Relaxed structures from a DFT study of Fe on Zn's site at the prismatic stacking fault on (11-20) in ZnO (P63mc)

They can include metastable forms and reference structures, such as a clean host or a free molecule. Learned potentials proposed many of the starting structures, and made any amorphous part.

A guest at one site (FeO120Zn119, charge +1, net moment 5 μB), relaxed in r2SCAN:
240
Lattice="10.4233 0 0 0 11.2085 0 -2.6058 0 24.4823" pbc="T T T"
Zn -0.002 0.928 0.683
O 3.231 0.933 0.695
Zn 5.21 0.929 0.682
O 8.444 0.934 0.702
O 0.625 4.672 0.711
Zn 2.606 4.674 0.677
O 5.833 4.668 0.702
Zn 7.81 4.671 0.685
Zn -0.007 6.542 0.681
O 3.232 6.538 0.695
Zn 5.21 6.539 0.684
O 8.441 6.536 0.703
O 0.627 10.271 0.703
Zn 2.607 10.272 0.682
O 5.84 10.272 0.699
Zn 7.817 10.272 0.688
O 0.618 1.869 2.323
Zn 2.599 1.863 2.296
O 5.822 1.867 2.317
Zn 7.797 1.864 2.3
Zn -0.022 3.721 2.28
O 3.21 3.738 2.317
Zn 5.194 3.732 2.3
O 8.434 3.736 2.326
O 0.62 7.46 2.322
Zn 2.602 7.476 2.297
O 5.828 7.468 2.319
Zn 7.804 7.476 2.305
Zn -0.006 9.336 2.305
O 3.225 9.34 2.314
Zn 5.204 9.339 2.304
O 8.441 9.34 2.32
Zn -0.025 0.911 3.902
O 3.206 0.937 3.933
Zn 5.191 0.927 3.921
O 8.431 0.943 3.937
Zn 2.612 4.676 3.916
O 5.816 4.662 3.939
Zn 7.776 4.684 3.905
O 3.206 6.535 3.93
Zn 5.19 6.54 3.925
O 8.43 6.531 3.937
Zn -0.026 6.561 3.924
O 0.615 10.275 3.939
Zn 2.597 10.268 3.924
O 5.824 10.275 3.932
Zn 7.8 10.273 3.925
O 0.582 4.632 3.991
Zn 7.776 1.846 5.547
O 0.581 1.929 5.548
Zn 2.611 1.86 5.546
O 5.816 1.871 5.548
Fe -0.024 3.73 5.548
O 3.188 3.739 5.549
Zn 5.173 3.731 5.547
O 8.497 3.739 5.549
O 0.612 7.457 5.549
Zn 2.595 7.481 5.547
O 5.816 7.464 5.549
Zn 7.791 7.482 5.547
Zn -0.019 9.331 5.547
O 3.219 9.343 5.548
Zn 5.198 9.337 5.547
O 8.429 9.343 5.548
O 0.584 4.627 7.105
Zn -0.025 0.904 7.187
O 3.208 0.944 7.16
Zn 5.19 0.919 7.168
O 8.433 0.95 7.158
Zn 2.611 4.685 7.174
O 5.819 4.656 7.156
Zn 7.777 4.693 7.186
O 3.208 6.541 7.164
Zn 5.19 6.531 7.166
O 8.432 6.538 7.158
Zn -0.026 6.553 7.169
O 0.617 10.271 7.154
Zn 2.597 10.277 7.166
O 5.826 10.269 7.162
Zn 7.799 10.283 7.165
O 0.63 1.861 8.767
Zn 2.61 1.871 8.806
O 5.835 1.859 8.772
Zn 7.807 1.872 8.803
Zn -0.013 3.712 8.827
O 3.223 3.746 8.772
Zn 5.205 3.724 8.803
O 8.446 3.744 8.764
O 0.633 7.455 8.768
Zn 2.612 7.486 8.806
O 5.841 7.461 8.771
Zn 7.814 7.486 8.799
Zn 0.005 9.331 8.797
O 3.238 9.35 8.775
Zn 5.215 9.332 8.799
O 8.453 9.349 8.769
Zn 0.028 0.962 10.386
O 3.269 0.992 10.384
Zn 5.239 0.965 10.388
O 8.483 0.993 10.378
O 0.664 4.623 10.367
Zn 2.636 4.64 10.39
O 5.87 4.611 10.378
Zn 7.838 4.637 10.385
Zn 0.022 6.584 10.39
O 3.269 6.598 10.384
Zn 5.24 6.577 10.388
O 8.477 6.596 10.377
O 0.665 10.213 10.378
Zn 2.636 10.237 10.389
O 5.877 10.214 10.382
Zn 7.846 10.236 10.385
O 0.671 0.993 12.242
O 5.883 0.993 12.246
O 3.274 4.61 12.246
O 8.489 4.607 12.239
O 0.67 6.598 12.243
O 5.882 6.596 12.246
O 3.278 10.214 12.247
O 8.49 10.213 12.243
Zn 2.642 0.964 12.266
Zn 7.853 0.963 12.262
Zn 0.035 4.642 12.26
Zn 5.245 4.638 12.263
Zn 2.642 6.572 12.266
Zn 7.852 6.569 12.262
Zn 0.037 10.241 12.262
Zn 5.249 10.241 12.263
Zn 0.023 1.877 13.845
Zn 5.235 1.877 13.848
O 0.652 3.745 13.849
Zn 2.628 3.725 13.849
Zn 7.841 3.725 13.845
Zn 0.023 7.482 13.848
Zn 5.235 7.481 13.849
Zn 2.63 9.331 13.849
Zn 7.841 9.33 13.846
O 3.259 1.859 13.856
O 8.47 1.858 13.853
O 5.865 3.745 13.854
O 3.259 7.463 13.857
O 8.47 7.462 13.853
O 0.653 9.348 13.854
O 5.865 9.348 13.855
O 0.646 0.941 15.465
Zn 2.622 0.923 15.478
O 5.858 0.941 15.468
Zn 7.834 0.924 15.476
Zn 0.016 4.679 15.474
O 3.252 4.662 15.468
Zn 5.228 4.679 15.477
O 8.463 4.662 15.465
O 0.646 6.544 15.466
Zn 2.622 6.527 15.479
O 5.858 6.544 15.468
Zn 7.833 6.527 15.476
Zn 0.016 10.284 15.476
O 3.252 10.267 15.469
Zn 5.228 10.284 15.477
O 8.463 10.267 15.467
Zn 0.019 1.87 17.086
O 3.252 1.865 17.087
Zn 5.231 1.87 17.088
O 8.464 1.865 17.086
O 0.646 3.738 17.084
Zn 2.625 3.733 17.088
O 5.858 3.738 17.087
Zn 7.836 3.733 17.087
Zn 0.019 7.475 17.087
O 3.252 7.469 17.087
Zn 5.231 7.475 17.089
O 8.464 7.469 17.085
O 0.646 9.342 17.085
Zn 2.625 9.337 17.088
O 5.858 9.342 17.087
Zn 7.836 9.337 17.087
O 0.645 0.934 18.704
Zn 2.624 0.933 18.704
O 5.857 0.934 18.707
Zn 7.836 0.934 18.704
O -1.961 4.669 18.706
Zn 0.018 4.67 18.702
O 3.252 4.669 18.706
Zn 5.23 4.67 18.705
O 0.645 6.538 18.704
Zn 2.624 6.537 18.704
O 5.857 6.538 18.707
Zn 7.835 6.538 18.703
O -1.96 10.274 18.705
Zn 0.018 10.275 18.702
O 3.252 10.273 18.706
Zn 5.23 10.275 18.705
O -1.963 1.869 20.326
Zn 0.016 1.868 20.317
O 3.249 1.868 20.325
Zn 5.228 1.867 20.32
O 0.643 3.735 20.323
Zn 2.622 3.736 20.319
O 5.855 3.736 20.327
Zn 7.833 3.737 20.32
O -1.963 7.473 20.325
Zn 0.016 7.472 20.317
O 3.249 7.472 20.325
Zn 5.228 7.472 20.32
O 0.643 9.34 20.323
Zn 2.622 9.34 20.319
O 5.855 9.34 20.326
Zn 7.833 9.341 20.319
O 0.639 0.933 21.942
Zn 2.618 0.933 21.934
O 5.851 0.933 21.946
Zn 7.829 0.935 21.936
O -1.967 4.671 21.947
Zn 0.012 4.67 21.931
O 3.245 4.67 21.945
Zn 5.223 4.669 21.937
O 0.639 6.537 21.941
Zn 2.618 6.538 21.934
O 5.851 6.537 21.946
Zn 7.829 6.539 21.934
O -1.966 10.276 21.945
Zn 0.012 10.274 21.933
O 3.246 10.274 21.944
Zn 5.224 10.274 21.936
Zn 0.006 1.867 23.547
Zn 2.611 3.734 23.55
Zn 0.007 7.473 23.547
O -1.973 1.87 23.567
O 3.239 1.868 23.563
Zn 5.217 1.866 23.552
O 0.632 3.735 23.561
O 5.846 3.736 23.568
Zn 7.823 3.737 23.551
O -1.972 7.472 23.564
O 3.239 7.471 23.562
Zn 5.217 7.472 23.552
O 0.634 9.34 23.56
Zn 2.613 9.34 23.55
O 5.846 9.339 23.564
Zn 7.824 9.341 23.551

A guest at one site (FeO120Zn119, charge +1, net moment 5 μB), relaxed in r2SCAN:
240
Lattice="10.4233 0 0 0 11.2085 0 -2.6058 0 24.4823" pbc="T T T"
O 5.791 4.634 0.633
Zn -0.024 0.929 0.702
O 3.216 0.942 0.687
Zn 5.184 0.913 0.72
O 8.415 0.937 0.689
O 0.602 4.664 0.685
Zn 2.562 4.684 0.72
Zn 7.82 4.675 0.707
Zn -0.025 6.542 0.699
O 3.215 6.53 0.687
O 8.415 6.534 0.694
Zn 5.183 6.563 0.7
O 0.609 10.277 0.692
Zn 2.585 10.273 0.699
O 5.824 10.277 0.685
Zn 7.806 10.268 0.699
O 0.608 1.868 2.307
Zn 2.583 1.865 2.323
O 5.827 1.87 2.3
Zn 7.808 1.864 2.326
Zn -0.02 3.733 2.324
O 3.22 3.736 2.299
Zn 5.188 3.722 2.344
O 8.419 3.739 2.307
O 0.614 7.469 2.306
Zn 2.59 7.477 2.32
O 5.829 7.461 2.303
Zn 7.811 7.477 2.327
Zn -0.009 9.34 2.32
O 3.227 9.341 2.304
Zn 5.203 9.337 2.318
O 8.434 9.342 2.31
Zn -0.003 0.929 3.941
O 3.232 0.936 3.922
Zn 5.209 0.928 3.94
O 8.442 0.936 3.928
O 0.621 4.668 3.922
Zn 2.597 4.674 3.939
O 5.835 4.672 3.913
Zn 7.817 4.677 3.946
Zn -0.002 6.539 3.94
O 3.228 6.539 3.921
Zn 5.204 6.542 3.943
O 8.442 6.541 3.929
O 0.627 10.272 3.925
Zn 2.604 10.275 3.936
O 5.838 10.271 3.921
Zn 7.817 10.275 3.941
O 0.634 1.866 5.544
O 5.845 1.868 5.54
O 3.24 3.74 5.539
O 8.45 3.74 5.546
O 0.634 7.469 5.545
O 5.846 7.47 5.543
O 3.241 9.344 5.543
O 8.452 9.345 5.547
Zn 2.612 1.871 5.555
Zn 7.824 1.872 5.558
Zn 0.005 3.732 5.557
Zn 5.217 3.735 5.554
Zn 2.611 7.477 5.555
Zn 7.825 7.478 5.56
Zn 0.007 9.338 5.556
Zn 5.218 9.339 5.555
Zn 0.013 0.924 7.168
O 3.248 0.943 7.161
Zn 5.224 0.926 7.166
O 8.46 0.943 7.164
O 0.642 4.663 7.161
Zn 2.618 4.681 7.166
O 5.853 4.665 7.158
Zn 7.83 4.682 7.17
Zn 0.012 6.529 7.169
O 3.248 6.546 7.161
Zn 5.223 6.531 7.168
O 8.46 6.546 7.164
O 0.643 10.268 7.163
Zn 2.618 10.286 7.167
O 5.854 10.27 7.161
Zn 7.83 10.286 7.169
O 0.658 1.861 8.776
Zn 2.634 1.878 8.796
O 5.869 1.862 8.774
Zn 7.845 1.879 8.798
Zn 0.028 3.728 8.797
O 3.263 3.746 8.774
Zn 5.239 3.729 8.794
O 8.475 3.746 8.777
O 0.657 7.465 8.777
Zn 2.633 7.483 8.796
O 5.869 7.466 8.775
Zn 7.845 7.483 8.798
Zn 0.028 9.333 8.797
Zn 5.239 9.334 8.795
O 3.263 9.35 8.775
O 8.475 9.35 8.777
Zn 0.049 0.969 10.381
O 3.29 0.995 10.385
Zn 5.26 0.97 10.378
O 8.502 0.995 10.386
O 0.684 4.612 10.386
Zn 2.654 4.637 10.379
O 5.896 4.613 10.383
Zn 7.866 4.638 10.381
Zn 0.049 6.573 10.381
O 3.29 6.598 10.385
Zn 5.26 6.574 10.379
O 8.502 6.598 10.386
O 0.684 10.217 10.386
Zn 2.654 10.242 10.38
O 5.896 10.218 10.384
Zn 7.866 10.242 10.381
O 5.896 0.995 12.249
O 5.896 6.598 12.249
O 0.684 0.994 12.251
Zn 2.655 0.97 12.256
Zn 7.866 0.969 12.256
Zn 0.049 4.637 12.257
O 3.29 4.613 12.251
Zn 5.26 4.638 12.254
O 8.502 4.612 12.251
O 0.684 6.598 12.251
Zn 2.654 6.574 12.255
Zn 7.866 6.573 12.256
Zn 0.049 10.242 12.256
O 3.29 10.218 12.25
Zn 5.26 10.243 12.254
O 8.502 10.217 12.25
Zn 0.028 1.878 13.84
Zn 5.239 1.878 13.837
Zn 2.633 3.729 13.84
Zn 7.845 3.728 13.839
Zn 0.028 7.482 13.84
Zn 5.239 7.483 13.837
Zn 2.634 9.334 13.839
Zn 7.845 9.332 13.839
O 3.263 1.862 13.861
O 8.475 1.861 13.86
O 0.658 3.746 13.862
O 5.869 3.746 13.858
O 3.263 7.466 13.86
O 8.475 7.465 13.86
O 0.658 9.35 13.861
O 5.869 9.35 13.858
O 0.643 0.943 15.475
Zn 2.618 0.926 15.469
O 5.854 0.942 15.471
Zn 7.83 0.924 15.467
Zn 0.012 4.681 15.47
O 3.247 4.665 15.477
Zn 5.224 4.682 15.465
O 8.46 4.663 15.475
O 0.642 6.546 15.475
Zn 2.617 6.53 15.466
O 5.854 6.546 15.471
Zn 7.83 6.528 15.467
Zn 0.013 10.285 15.469
O 3.248 10.269 15.475
Zn 5.224 10.286 15.466
O 8.46 10.268 15.473
Zn 0.006 1.871 17.081
O 3.239 1.868 17.095
Zn 5.218 1.871 17.076
O 8.451 1.866 17.091
O 0.634 3.74 17.097
Zn 2.611 3.735 17.08
O 5.844 3.739 17.089
Zn 7.823 3.732 17.079
Zn 0.005 7.477 17.081
O 3.24 7.47 17.092
Zn 5.219 7.478 17.076
O 8.451 7.469 17.091
O 0.635 9.344 17.093
Zn 2.612 9.339 17.08
O 5.846 9.344 17.088
Zn 7.825 9.337 17.079
O 0.626 0.936 18.714
Zn 2.603 0.928 18.694
O 5.836 0.935 18.707
Zn 7.815 0.929 18.694
O -1.986 4.667 18.714
Zn -0.009 4.674 18.696
O 3.229 4.672 18.723
Zn 5.211 4.676 18.689
O 0.622 6.539 18.714
Zn 2.598 6.542 18.692
O 5.836 6.54 18.706
Zn 7.815 6.539 18.696
O -1.979 10.272 18.71
Zn -0.002 10.274 18.699
O 3.232 10.271 18.715
Zn 5.211 10.274 18.694
O -1.998 1.868 20.328
Zn -0.023 1.865 20.312
O 3.221 1.87 20.335
Zn 5.202 1.863 20.308
O 0.614 3.736 20.337
Zn 2.581 3.721 20.29
O 5.813 3.738 20.328
Zn 7.797 3.733 20.312
O -1.992 7.469 20.33
Zn -0.016 7.477 20.316
O 3.223 7.461 20.333
Zn 5.205 7.476 20.308
O 0.621 9.341 20.331
Zn 2.597 9.337 20.317
O 5.828 9.341 20.325
Zn 7.808 9.34 20.316
O 0.61 0.942 21.948
Zn 2.578 0.913 21.914
O 5.809 0.937 21.945
Zn 7.793 0.929 21.933
Zn -0.044 4.683 21.916
Zn 5.214 4.675 21.927
O 0.609 6.531 21.949
O 5.809 6.534 21.942
Zn 7.793 6.542 21.937
Zn 2.577 6.563 21.935
O -1.997 10.277 21.944
Zn -0.021 10.272 21.937
Zn 5.2 10.267 21.936
O 3.185 4.634 22.001
O -2.004 4.664 21.95
O 3.218 10.277 21.951
Zn -0.045 1.843 23.559
O -2.006 1.875 23.559
O 3.183 1.932 23.559
Zn 5.213 1.857 23.558
O 0.676 3.736 23.559
Fe 2.578 3.733 23.559
O 5.79 3.737 23.559
Zn 7.775 3.735 23.559
O -2.005 7.468 23.559
Zn -0.031 7.479 23.559
O 3.214 7.46 23.559
Zn 5.197 7.478 23.559
O 0.608 9.34 23.559
Zn 2.583 9.335 23.559
O 5.821 9.34 23.559
Zn 7.8 9.341 23.559
